Relaxed structures from a DFT study of an adlayer of CHC on Rh(111)

They can include metastable forms and reference structures, such as a clean host or a free molecule. Learned potentials proposed many of the starting structures, and made any amorphous part.

A slab (C20H10Rh64), relaxed in rev-vdW-DF2 with the first 32 atoms held:
94
Lattice="10.7803 0 0 -5.3901 9.336 0 0 0 25" pbc="T T F"
Rh 0 1.556 6
Rh 2.695 1.556 6
Rh 5.39 1.556 6
Rh 8.085 1.556 6
Rh -1.347 3.89 6
Rh 1.347 3.89 6
Rh 4.043 3.89 6
Rh 6.738 3.89 6
Rh -2.695 6.224 6
Rh 0 6.224 6
Rh 2.695 6.224 6
Rh 5.39 6.224 6
Rh -4.043 8.558 6
Rh -1.348 8.558 6
Rh 1.348 8.558 6
Rh 4.043 8.558 6
Rh 1.347 0.778 8.2
Rh 4.043 0.778 8.2
Rh 6.738 0.778 8.2
Rh 9.433 0.778 8.2
Rh 0 3.112 8.2
Rh 2.695 3.112 8.2
Rh 5.39 3.112 8.2
Rh 8.085 3.112 8.2
Rh -1.347 5.446 8.2
Rh 1.347 5.446 8.2
Rh 4.043 5.446 8.2
Rh 6.738 5.446 8.2
Rh -2.695 7.78 8.2
Rh 0 7.78 8.2
Rh 2.695 7.78 8.2
Rh 5.39 7.78 8.2
Rh 2.693 0.042 10.343
Rh 9.428 2.319 10.34
Rh 8.062 4.656 10.329
Rh 4.035 6.991 10.318
Rh 8.066 0.005 10.38
Rh 10.773 0.005 10.351
Rh 1.368 2.349 10.41
Rh 4.07 2.346 10.439
Rh 6.746 2.319 10.427
Rh 5.396 4.646 10.394
Rh 0.012 4.668 10.367
Rh 2.705 4.654 10.394
Rh -1.326 6.992 10.352
Rh 1.351 6.98 10.391
Rh 6.725 7.003 10.35
Rh 0.004 9.335 10.387
Rh -1.369 4.024 12.455
Rh 2.721 6.135 12.54
Rh -4.102 8.491 12.55
Rh -1.442 8.527 12.491
Rh 4.056 8.538 12.509
Rh -0.091 1.581 12.627
Rh 5.323 6.233 12.554
Rh -2.782 6.25 12.585
Rh 6.705 3.975 12.715
Rh 2.953 1.964 12.82
Rh 1.386 8.403 12.75
Rh 5.477 1.464 12.857
Rh 1.222 3.96 12.896
C 1.607 0.863 13.534
Rh 8.058 1.761 13.635
Rh -0.134 6.31 13.732
C -0.203 9.088 13.832
C -1.123 2.75 14.01
C -1.703 5.209 14.03
C 2.919 9.285 14.021
C 0.573 0.256 14.145
C -2.761 7.804 14.072
C 5.808 3.055 14.198
Rh 4.194 4.252 14.169
C 2.367 5.094 14.168
C 2.883 7.944 14.184
C 0.209 2.87 14.312
C 7.738 4.981 14.26
C 5.158 6.19 14.455
C 0.25 8.058 14.649
C 3.218 2.365 14.675
C 6.417 1.962 14.758
C 1.127 5.183 14.767
H 0.174 0.025 15.128
H 2.949 7.301 15.059
H 0.746 2.523 15.2
H 7.164 5.217 15.158
C -2.747 7.892 15.32
C 4.904 5.787 15.625
H 0.775 8.183 15.605
H 6.15 1.423 15.67
H 0.877 4.738 15.738
C 3.422 2.852 15.812
H -2.667 7.935 16.388
H 4.881 5.795 16.701
H 3.507 2.948 16.879

A slab (C20H10Rh64), relaxed in rev-vdW-DF2 with the first 32 atoms held:
94
Lattice="10.7803 0 0 -5.3901 9.336 0 0 0 25" pbc="T T F"
Rh 0 1.556 6
Rh 2.695 1.556 6
Rh 5.39 1.556 6
Rh 8.085 1.556 6
Rh -1.347 3.89 6
Rh 1.347 3.89 6
Rh 4.043 3.89 6
Rh 6.738 3.89 6
Rh -2.695 6.224 6
Rh 0 6.224 6
Rh 2.695 6.224 6
Rh 5.39 6.224 6
Rh -4.043 8.558 6
Rh -1.348 8.558 6
Rh 1.348 8.558 6
Rh 4.043 8.558 6
Rh 1.347 0.778 8.2
Rh 4.043 0.778 8.2
Rh 6.738 0.778 8.2
Rh 9.433 0.778 8.2
Rh 0 3.112 8.2
Rh 2.695 3.112 8.2
Rh 5.39 3.112 8.2
Rh 8.085 3.112 8.2
Rh -1.347 5.446 8.2
Rh 1.347 5.446 8.2
Rh 4.043 5.446 8.2
Rh 6.738 5.446 8.2
Rh -2.695 7.78 8.2
Rh 0 7.78 8.2
Rh 2.695 7.78 8.2
Rh 5.39 7.78 8.2
Rh -2.674 4.67 10.319
Rh 4.021 6.996 10.344
Rh 2.686 0.03 10.358
Rh 5.395 0 10.382
Rh 8.069 0.018 10.364
Rh 10.749 0.009 10.368
Rh 1.341 2.335 10.384
Rh 4.062 2.342 10.423
Rh 6.758 2.322 10.367
Rh 9.419 2.354 10.381
Rh 0.03 4.684 10.375
Rh 2.704 4.663 10.422
Rh 5.395 4.653 10.368
Rh -1.34 7.001 10.363
Rh 1.347 6.986 10.364
Rh 6.722 7.019 10.368
Rh -2.786 6.25 12.549
Rh 3.976 8.542 12.531
Rh 1.325 3.93 12.611
Rh 6.794 3.92 12.567
Rh -1.256 4.043 12.591
Rh 5.349 6.284 12.57
Rh 1.225 8.381 12.627
Rh -1.45 8.556 12.555
Rh 5.453 1.432 12.741
Rh -0.214 1.554 12.671
Rh 2.691 1.628 12.699
Rh -4.151 8.53 12.676
Rh 2.615 6.193 12.778
Rh 4.068 3.867 12.934
C 1.371 0.891 13.813
Rh 7.926 1.774 13.855
C 5.613 3.104 13.884
C 2.653 9.228 13.853
C 1.232 5.376 14.011
C 4.105 5.535 14.031
C -2.801 7.729 14.05
C -0.983 2.705 14.086
C -1.96 5.079 14.092
C -0.081 8.367 14.127
C 4.68 0.258 14.228
C 7.459 4.943 14.184
C 2.624 7.908 14.202
C 0.319 0.24 14.3
Rh -0.596 6.469 14.315
C 2.925 2.915 14.368
C 4.937 6.334 14.636
C 6.155 2.162 14.731
H 4.044 0.632 15.034
H 6.823 5.197 15.035
H 10.598 0.016 15.237
H 2.51 7.474 15.199
C 9.203 2.507 15.251
C 0.818 5.462 15.269
C -2.391 7.498 15.262
H 5.346 6.838 15.5
C 2.753 2.826 15.598
H 5.795 1.823 15.705
H -1.611 2.798 16.294
H 1.024 5.075 16.264
H -2.603 7.684 16.308
H 2.503 2.762 16.638

A slab (C20H10Rh64), relaxed in rev-vdW-DF2 with the first 32 atoms held:
94
Lattice="10.7803 0 0 -5.3901 9.336 0 0 0 25" pbc="T T F"
Rh 0 1.556 6
Rh 2.695 1.556 6
Rh 5.39 1.556 6
Rh 8.085 1.556 6
Rh -1.347 3.89 6
Rh 1.347 3.89 6
Rh 4.043 3.89 6
Rh 6.738 3.89 6
Rh -2.695 6.224 6
Rh 0 6.224 6
Rh 2.695 6.224 6
Rh 5.39 6.224 6
Rh -4.043 8.558 6
Rh -1.348 8.558 6
Rh 1.348 8.558 6
Rh 4.043 8.558 6
Rh 1.347 0.778 8.2
Rh 4.043 0.778 8.2
Rh 6.738 0.778 8.2
Rh 9.433 0.778 8.2
Rh 0 3.112 8.2
Rh 2.695 3.112 8.2
Rh 5.39 3.112 8.2
Rh 8.085 3.112 8.2
Rh -1.347 5.446 8.2
Rh 1.347 5.446 8.2
Rh 4.043 5.446 8.2
Rh 6.738 5.446 8.2
Rh -2.695 7.78 8.2
Rh 0 7.78 8.2
Rh 2.695 7.78 8.2
Rh 5.39 7.78 8.2
Rh 2.695 0.044 10.344
Rh 9.426 2.32 10.345
Rh 8.065 4.655 10.326
Rh -1.325 6.994 10.347
Rh 4.048 6.987 10.315
Rh 6.731 7.005 10.342
Rh -0.005 0.009 10.352
Rh 8.065 0.005 10.381
Rh 1.362 2.348 10.41
Rh 4.069 2.342 10.437
Rh 6.746 2.316 10.423
Rh 5.39 4.643 10.387
Rh 0.009 4.669 10.372
Rh 2.698 4.653 10.395
Rh 1.349 6.982 10.388
Rh 0.005 9.332 10.392
Rh -1.384 4.03 12.467
Rh 2.737 6.152 12.533
Rh 5.298 6.206 12.499
Rh -1.449 8.517 12.492
Rh 4.064 8.528 12.511
Rh -0.103 1.583 12.635
Rh -2.801 6.25 12.563
Rh -4.123 8.474 12.574
Rh 6.696 3.995 12.702
Rh 5.451 1.467 12.846
Rh 2.914 1.932 12.804
Rh 1.388 8.399 12.764
Rh 1.211 3.972 12.899
C 1.576 0.853 13.566
Rh 8.043 1.748 13.621
Rh -0.167 6.305 13.754
C -0.207 9.088 13.829
C -1.148 2.751 14.015
C -1.758 5.208 14.043
C 2.897 9.271 14.024
Rh 4.212 4.307 14.073
C 2.371 5.12 14.141
C -2.776 7.816 14.065
C 0.538 0.239 14.161
C 5.796 3.072 14.163
C 2.942 7.933 14.196
C 0.188 2.874 14.31
C 7.666 5.036 14.252
C 3.22 2.413 14.636
C 6.395 1.982 14.739
C 0.25 8.062 14.651
C 1.139 5.193 14.761
H 0.124 0.001 15.137
H 7.062 5.321 15.119
H 3.062 7.29 15.068
H 0.727 2.533 15.2
C -2.728 7.892 15.312
C 4.807 5.625 15.384
H 0.781 8.188 15.603
H 6.125 1.46 15.66
H 0.917 4.749 15.74
C 3.439 2.919 15.761
C 5.082 6.387 16.305
H -2.621 7.877 16.379
H 3.561 3.104 16.812
H 5.36 7.057 17.093
